Relaxed surfaces of In4Sb3As (P-43m)

Miller indices refer to the conventional cell with roughly a = 6.5 Å. A slab's termination, or an adsorbate's site, needn't be the most stable one. Unless it was free, the lattice is the bulk crystal's, which may come from another functional.

A (331) slab (7 As, 28 In and 21 Sb atoms), relaxed in r2SCAN+rVV10 with the first 24 atoms held:
56
Lattice="9.0707 0 0 4.5354 19.7692 0 0 0 24.9954" pbc="T T F"
Sb 2.268 7.804 10.468
Sb 6.803 7.804 10.468
As 4.535 17.688 10.468
Sb 9.071 17.688 10.468
In 4.535 12.45 11.482
In 2.189 2.655 11.584
In 6.882 2.655 11.584
In 9.071 12.414 11.635
Sb 4.535 4.162 11.939
As 9.071 4.162 11.939
Sb 6.803 14.047 11.939
Sb 11.338 14.047 11.939
In 4.535 18.693 12.954
In 2.189 8.898 13.056
In 6.882 8.898 13.056
In 9.071 18.656 13.107
Sb 2.268 0.52 13.411
Sb 6.803 0.52 13.411
Sb 4.535 10.405 13.411
As 9.071 10.405 13.411
In 9.071 5.166 14.425
In 6.882 15.141 14.527
In 11.26 15.141 14.527
In 4.535 5.13 14.578
Sb 9.071 5.508 7.318
As 4.535 5.38 7.46
In 2.335 4.002 7.846
In 6.736 4.002 7.846
In 4.535 19.091 7.884
Sb 9.071 11.854 8.838
As 4.535 11.719 8.93
Sb 1.96 1.447 8.968
Sb 7.111 1.447 8.968
In 4.535 0.51 9.213
In 6.743 10.303 9.232
In 11.399 10.303 9.232
In 4.535 6.202 9.997
In 9.071 6.132 10.094
In 6.683 16.319 10.528
In 11.459 16.319 10.528
As 9.071 16.631 14.785
Sb 4.535 16.672 14.876
Sb 2.237 6.862 15.066
Sb 6.833 6.862 15.066
In 9.071 11.984 15.482
In 4.535 12.157 15.569
Sb 9.071 2.831 15.943
In 2.56 1.602 16.126
In 6.511 1.602 16.126
As 4.535 3.29 16.496
Sb 6.871 13.246 16.651
Sb 11.27 13.246 16.651
In 9.071 18.135 16.945
In 4.535 18.44 17.054
Sb 6.904 19.372 18.168
Sb 11.238 19.372 18.168

A (311) slab (6 As, 24 In and 18 Sb atoms), relaxed in r2SCAN+rVV10 with the first 16 atoms held:
48
Lattice="9.0707 0 0 4.5354 15.0421 0 0 0 24.5433" pbc="T T F"
Sb 2.268 6.154 11.038
Sb 6.803 6.154 11.038
Sb 4.535 13.675 11.038
As 9.071 13.675 11.038
In 9.071 1.415 11.437
In 4.535 1.273 11.504
In 6.724 8.912 11.572
In 11.417 8.912 11.572
Sb 2.268 2.051 12.972
Sb 6.803 2.051 12.972
As 4.535 9.572 12.972
Sb 9.071 9.572 12.972
In 4.535 12.212 13.438
In 9.071 12.355 13.371
In 2.189 4.81 13.505
In 6.882 4.81 13.505
Sb 8.005 6.643 6.934
Sb 5.989 14.286 6.951
Sb 12.159 14.264 6.968
As 5.316 6.737 7.123
In 2.051 1.682 8.125
In 7.042 1.662 8.146
In 4.708 9.044 8.145
In 8.939 8.989 8.135
Sb 4.546 2.706 8.989
Sb 11.342 10.206 8.985
As 9.085 2.934 9.196
Sb 6.84 10.486 9.179
In 4.587 5.577 9.459
In 9.024 5.631 9.455
In 11.295 13.131 9.521
In 6.86 13.315 9.546
As 9.084 5.582 14.812
Sb 4.501 5.516 14.893
Sb 11.321 12.978 14.899
Sb 6.83 13.113 14.865
In 4.56 8.284 15.391
In 6.904 0.689 15.543
In 9.087 8.262 15.506
In 2.417 0.889 15.58
In 8.337 3.766 16.573
In 5.476 3.578 16.687
In 6.043 11.147 16.708
In 12.239 11.089 16.79
As 4.663 1.147 16.964
Sb 6.814 8.533 17.129
Sb 11.368 8.493 17.131
Sb 9.203 1.22 17.206
